Relaxed surfaces of Pt2Ge3 (Pnma)

Miller indices refer to the conventional cell with roughly a = 16.4 Å, b = 3.5 Å, c = 6.2 Å. A slab's termination, or an adsorbate's site, needn't be the most stable one. Unless it was free, the lattice is the bulk crystal's, which may come from another functional.

A (410) slab with O added as an adsorbate (48 Ge, 1 O and 32 Pt atoms), relaxed in RPBE with the first 40 atoms held:
81
Lattice="6.313 0 0 0 21.8054 0 0 0 23.9105" pbc="T T F"
Ge 2.699 10.327 6.254
Ge 0.458 21.229 6.254
Ge 5.351 2.614 6.423
Pt 1.858 8.027 6.416
Ge 4.119 13.516 6.423
Pt 1.298 18.93 6.416
Ge 0.381 5.958 6.513
Ge 5.814 8.843 6.507
Ge 2.775 16.861 6.513
Ge 3.656 19.746 6.507
Pt 4.489 0.328 6.65
Pt 4.98 11.231 6.65
Ge 2.147 1.234 7.005
Pt 1.239 3.596 6.987
Ge 1.01 12.137 7.005
Pt 1.917 14.499 6.987
Ge 3.652 4.468 7.277
Ge 5.817 15.371 7.277
Pt 4.468 6.84 7.412
Pt 5.001 17.742 7.412
Ge 2.677 8.453 8.715
Ge 0.479 19.356 8.715
Pt 1.931 6.046 8.755
Pt 1.225 16.949 8.755
Ge 5.277 0.732 8.995
Ge 4.193 11.635 8.995
Pt 5.054 9.296 9.085
Pt 4.415 20.198 9.085
Ge 0.502 3.969 9.349
Ge 2.654 14.872 9.349
Pt 1.311 1.539 9.455
Ge 5.967 6.92 9.502
Pt 1.846 12.442 9.455
Ge 3.502 17.823 9.502
Pt 4.446 4.745 9.737
Pt 5.023 15.648 9.737
Ge 1.039 10.077 9.88
Ge 2.117 20.98 9.88
Ge 3.686 2.351 10.168
Ge 5.783 13.254 10.168
Ge 2.622 5.902 11.244
Ge 0.551 16.828 11.257
Ge 4.184 9.063 11.523
Ge 5.264 19.983 11.535
Pt 1.855 3.51 11.659
Pt 1.284 14.414 11.68
Ge 0.317 1.342 11.892
Ge 2.808 12.229 11.884
Pt 5.002 6.71 11.952
Pt 4.47 17.623 12.005
Ge 5.802 4.28 12.05
Ge 3.642 15.197 12.056
Pt 1.893 9.839 12.318
Pt 1.26 20.796 12.294
Ge 1.033 7.509 12.418
Ge 2.15 18.457 12.474
Pt 5.088 13.089 12.63
Pt 4.367 2.21 12.654
Ge 5.829 10.688 12.682
Ge 3.633 21.598 12.74
Pt 1.821 1.457 13.985
Pt 1.323 12.247 13.974
Ge 2.67 3.816 14.102
Ge 0.452 14.568 14.11
Pt 5.078 4.714 14.4
Ge 4.187 7.072 14.392
Pt 4.417 15.51 14.394
Ge 5.526 17.805 14.35
Pt 1.841 7.935 14.759
Pt 1.333 19 14.786
Ge 0.393 21.317 14.816
Ge 5.941 2.382 14.915
Ge 2.695 10.303 14.908
Ge 3.53 13.167 14.91
Pt 4.411 0.366 15.025
Ge 0.978 5.659 14.997
Pt 5.049 11.144 14.996
Ge 5.885 8.853 15.172
Ge 2.841 17.13 15.424
O 4.304 18.484 15.747
Ge 3.299 20.144 15.732

A (410) slab with O added as an adsorbate (48 Ge, 1 O and 32 Pt atoms), relaxed in RPBE with the first 40 atoms held:
81
Lattice="6.313 0 0 0 21.8054 0 0 0 23.9105" pbc="T T F"
Ge 2.699 10.327 6.254
Ge 0.458 21.229 6.254
Ge 5.351 2.614 6.423
Pt 1.858 8.027 6.416
Ge 4.119 13.516 6.423
Pt 1.298 18.93 6.416
Ge 0.381 5.958 6.513
Ge 5.814 8.843 6.507
Ge 2.775 16.861 6.513
Ge 3.656 19.746 6.507
Pt 4.489 0.328 6.65
Pt 4.98 11.231 6.65
Ge 2.147 1.234 7.005
Pt 1.239 3.596 6.987
Ge 1.01 12.137 7.005
Pt 1.917 14.499 6.987
Ge 3.652 4.468 7.277
Ge 5.817 15.371 7.277
Pt 4.468 6.84 7.412
Pt 5.001 17.742 7.412
Ge 2.677 8.453 8.715
Ge 0.479 19.356 8.715
Pt 1.931 6.046 8.755
Pt 1.225 16.949 8.755
Ge 5.277 0.732 8.995
Ge 4.193 11.635 8.995
Pt 5.054 9.296 9.085
Pt 4.415 20.198 9.085
Ge 0.502 3.969 9.349
Ge 2.654 14.872 9.349
Pt 1.311 1.539 9.455
Ge 5.967 6.92 9.502
Pt 1.846 12.442 9.455
Ge 3.502 17.823 9.502
Pt 4.446 4.745 9.737
Pt 5.023 15.648 9.737
Ge 1.039 10.077 9.88
Ge 2.117 20.98 9.88
Ge 3.686 2.351 10.168
Ge 5.783 13.254 10.168
Ge 2.618 5.9 11.244
Ge 0.532 16.822 11.247
Ge 4.186 9.076 11.527
Ge 5.259 19.979 11.542
Pt 1.852 3.508 11.667
Pt 1.296 14.411 11.67
Ge 0.317 1.337 11.898
Pt 4.995 6.716 11.942
Ge 2.808 12.231 11.902
Ge 3.668 15.186 12.028
Pt 4.459 17.63 12.007
Ge 5.802 4.29 12.059
Pt 1.891 9.853 12.333
Pt 1.248 20.778 12.315
Ge 1.028 7.515 12.416
Ge 2.132 18.447 12.432
Pt 4.359 2.218 12.647
Pt 5.087 13.09 12.644
Ge 5.827 10.688 12.696
Ge 3.627 21.604 12.717
Pt 1.811 1.415 13.994
Pt 1.314 12.281 14.003
Ge 2.656 3.778 14.117
Ge 0.488 14.632 14.124
Pt 5.068 4.674 14.419
Ge 4.165 7.03 14.381
Pt 4.363 15.459 14.402
Ge 5.379 17.76 14.466
Pt 1.823 7.907 14.761
Pt 1.314 18.835 14.76
Ge 0.387 21.228 14.823
Ge 5.926 2.324 14.9
Ge 2.663 10.283 14.914
Ge 3.523 13.132 14.923
Ge 2.176 16.521 14.943
Pt 4.386 0.308 15.017
Ge 0.961 5.629 15.015
Pt 5.029 11.109 15.008
Ge 5.856 8.811 15.155
Ge 3.33 19.989 15.581
O 4.536 18.664 15.838

A (410) slab (48 Ge and 32 Pt atoms), relaxed in RPBE with the first 40 atoms held:
80
Lattice="6.313 0 0 0 21.8054 0 0 0 23.9105" pbc="T T F"
Ge 2.699 10.327 6.254
Ge 0.458 21.229 6.254
Ge 5.351 2.614 6.423
Pt 1.858 8.027 6.416
Ge 4.119 13.516 6.423
Pt 1.298 18.93 6.416
Ge 0.381 5.958 6.513
Ge 5.814 8.843 6.507
Ge 2.775 16.861 6.513
Ge 3.656 19.746 6.507
Pt 4.489 0.328 6.65
Pt 4.98 11.231 6.65
Ge 2.147 1.234 7.005
Pt 1.239 3.596 6.987
Ge 1.01 12.137 7.005
Pt 1.917 14.499 6.987
Ge 3.652 4.468 7.277
Ge 5.817 15.371 7.277
Pt 4.468 6.84 7.412
Pt 5.001 17.742 7.412
Ge 2.677 8.453 8.715
Ge 0.479 19.356 8.715
Pt 1.931 6.046 8.755
Pt 1.225 16.949 8.755
Ge 5.277 0.732 8.995
Ge 4.193 11.635 8.995
Pt 5.054 9.296 9.085
Pt 4.415 20.198 9.085
Ge 0.502 3.969 9.349
Ge 2.654 14.872 9.349
Pt 1.311 1.539 9.455
Ge 5.967 6.92 9.502
Pt 1.846 12.442 9.455
Ge 3.502 17.823 9.502
Pt 4.446 4.745 9.737
Pt 5.023 15.648 9.737
Ge 1.039 10.077 9.88
Ge 2.117 20.98 9.88
Ge 3.686 2.351 10.168
Ge 5.783 13.254 10.168
Ge 2.627 5.908 11.246
Ge 0.529 16.811 11.245
Ge 4.192 9.084 11.53
Ge 5.278 19.987 11.53
Pt 1.865 3.513 11.677
Pt 1.292 14.416 11.676
Ge 0.345 1.338 11.907
Pt 5.004 6.721 11.948
Ge 2.811 12.241 11.908
Pt 4.466 17.624 11.948
Ge 5.81 4.293 12.063
Ge 3.66 15.196 12.063
Pt 1.895 9.865 12.329
Pt 1.263 20.767 12.328
Ge 1.036 7.523 12.421
Ge 2.121 18.425 12.42
Pt 4.38 2.212 12.66
Ge 5.833 10.709 12.696
Pt 5.091 13.116 12.659
Ge 3.637 21.611 12.695
Pt 1.844 1.418 14
Pt 1.313 12.322 14.001
Ge 2.66 3.791 14.127
Ge 0.497 14.695 14.127
Pt 5.083 4.665 14.428
Ge 4.173 7.028 14.392
Pt 4.386 15.569 14.428
Ge 5.297 17.932 14.392
Pt 1.828 7.93 14.767
Pt 1.33 18.833 14.766
Ge 5.934 2.301 14.895
Ge 2.653 10.319 14.907
Ge 3.538 13.204 14.896
Ge 0.504 21.222 14.906
Pt 4.455 0.231 14.993
Ge 0.967 5.648 15.02
Pt 5.017 11.134 14.994
Ge 2.189 16.551 15.027
Ge 5.857 8.834 15.159
Ge 3.613 19.739 15.157

A (410) slab with CO added as an adsorbate (1 C, 48 Ge, 1 O and 32 Pt atoms), relaxed in RPBE with the first 40 atoms held:
82
Lattice="6.313 0 0 0 21.8054 0 0 0 23.9105" pbc="T T F"
Ge 2.699 10.327 6.254
Ge 0.458 21.229 6.254
Ge 5.351 2.614 6.423
Pt 1.858 8.027 6.416
Ge 4.119 13.516 6.423
Pt 1.298 18.93 6.416
Ge 0.381 5.958 6.513
Ge 5.814 8.843 6.507
Ge 2.775 16.861 6.513
Ge 3.656 19.746 6.507
Pt 4.489 0.328 6.65
Pt 4.98 11.231 6.65
Ge 2.147 1.234 7.005
Pt 1.239 3.596 6.987
Ge 1.01 12.137 7.005
Pt 1.917 14.499 6.987
Ge 3.652 4.468 7.277
Ge 5.817 15.371 7.277
Pt 4.468 6.84 7.412
Pt 5.001 17.742 7.412
Ge 2.677 8.453 8.715
Ge 0.479 19.356 8.715
Pt 1.931 6.046 8.755
Pt 1.225 16.949 8.755
Ge 5.277 0.732 8.995
Ge 4.193 11.635 8.995
Pt 5.054 9.296 9.085
Pt 4.415 20.198 9.085
Ge 0.502 3.969 9.349
Ge 2.654 14.872 9.349
Pt 1.311 1.539 9.455
Ge 5.967 6.92 9.502
Pt 1.846 12.442 9.455
Ge 3.502 17.823 9.502
Pt 4.446 4.745 9.737
Pt 5.023 15.648 9.737
Ge 1.039 10.077 9.88
Ge 2.117 20.98 9.88
Ge 3.686 2.351 10.168
Ge 5.783 13.254 10.168
Ge 2.637 5.906 11.238
Ge 0.531 16.82 11.243
Ge 4.169 9.09 11.536
Ge 5.28 19.998 11.528
Pt 1.869 3.517 11.682
Pt 1.284 14.422 11.677
Ge 0.345 1.342 11.907
Pt 5.005 6.72 11.939
Ge 2.794 12.231 11.896
Pt 4.468 17.635 11.944
Ge 3.663 15.204 12.048
Ge 5.82 4.302 12.068
Pt 1.862 9.862 12.335
Pt 1.265 20.775 12.329
Ge 1.038 7.509 12.395
Ge 2.124 18.434 12.424
Pt 4.384 2.226 12.66
Pt 5.077 13.106 12.686
Ge 3.641 21.621 12.698
Ge 5.779 10.7 12.794
Pt 1.848 1.425 13.998
Pt 1.297 12.329 13.992
Ge 2.666 3.793 14.137
Ge 0.498 14.723 14.121
Pt 5.1 4.675 14.434
Ge 4.174 7.028 14.381
Pt 4.402 15.61 14.417
Ge 5.304 17.967 14.389
Pt 1.851 7.921 14.733
Ge 3.499 13.264 14.771
Pt 1.335 18.849 14.769
Ge 5.943 2.313 14.902
Ge 2.642 10.314 14.865
Ge 0.506 21.235 14.909
Pt 4.459 0.248 14.995
Ge 0.985 5.651 15.039
Ge 5.895 8.848 15.035
Ge 2.194 16.565 15.013
Pt 5.098 11.241 15.244
Ge 3.616 19.757 15.163
C 5.232 11.66 17.105
O 5.327 11.854 18.243

A (410) slab with CO added as an adsorbate (1 C, 48 Ge, 1 O and 32 Pt atoms), relaxed in RPBE with the first 40 atoms held:
82
Lattice="6.313 0 0 0 21.8054 0 0 0 23.9105" pbc="T T F"
Ge 2.699 10.327 6.254
Ge 0.458 21.229 6.254
Ge 5.351 2.614 6.423
Pt 1.858 8.027 6.416
Ge 4.119 13.516 6.423
Pt 1.298 18.93 6.416
Ge 0.381 5.958 6.513
Ge 5.814 8.843 6.507
Ge 2.775 16.861 6.513
Ge 3.656 19.746 6.507
Pt 4.489 0.328 6.65
Pt 4.98 11.231 6.65
Ge 2.147 1.234 7.005
Pt 1.239 3.596 6.987
Ge 1.01 12.137 7.005
Pt 1.917 14.499 6.987
Ge 3.652 4.468 7.277
Ge 5.817 15.371 7.277
Pt 4.468 6.84 7.412
Pt 5.001 17.742 7.412
Ge 2.677 8.453 8.715
Ge 0.479 19.356 8.715
Pt 1.931 6.046 8.755
Pt 1.225 16.949 8.755
Ge 5.277 0.732 8.995
Ge 4.193 11.635 8.995
Pt 5.054 9.296 9.085
Pt 4.415 20.198 9.085
Ge 0.502 3.969 9.349
Ge 2.654 14.872 9.349
Pt 1.311 1.539 9.455
Ge 5.967 6.92 9.502
Pt 1.846 12.442 9.455
Ge 3.502 17.823 9.502
Pt 4.446 4.745 9.737
Pt 5.023 15.648 9.737
Ge 1.039 10.077 9.88
Ge 2.117 20.98 9.88
Ge 3.686 2.351 10.168
Ge 5.783 13.254 10.168
Ge 2.63 5.942 11.24
Ge 0.531 16.831 11.24
Ge 4.182 9.09 11.528
Ge 5.308 19.995 11.518
Pt 1.871 3.524 11.634
Pt 1.281 14.432 11.685
Ge 2.8 12.25 11.907
Pt 4.467 17.636 11.939
Ge 0.371 1.372 11.987
Pt 5 6.729 11.952
Ge 5.813 4.31 12.056
Ge 3.651 15.21 12.069
Pt 1.882 9.867 12.326
Ge 1.025 7.526 12.438
Ge 2.128 18.432 12.42
Pt 1.286 20.801 12.358
Pt 4.366 2.231 12.66
Ge 5.819 10.71 12.699
Pt 5.077 13.121 12.657
Ge 3.679 21.62 12.666
Ge 2.616 3.868 14.043
Pt 1.295 12.316 13.996
Ge 0.478 14.681 14.14
Pt 1.852 1.418 14.202
Pt 5.047 4.671 14.409
Ge 4.147 7.035 14.396
Pt 4.364 15.551 14.445
Ge 5.27 17.904 14.401
Pt 1.806 7.936 14.782
Pt 1.288 18.803 14.751
Ge 0.292 21.109 14.804
Ge 5.872 2.294 14.902
Ge 2.634 10.321 14.915
Ge 3.513 13.192 14.901
Ge 0.924 5.658 15.042
Pt 4.997 11.133 14.994
Ge 2.155 16.528 15.015
Pt 4.339 0.239 15.084
Ge 5.834 8.835 15.165
Ge 3.573 19.687 15.161
C 2.79 1.153 16.11
O 2.476 1.423 17.212
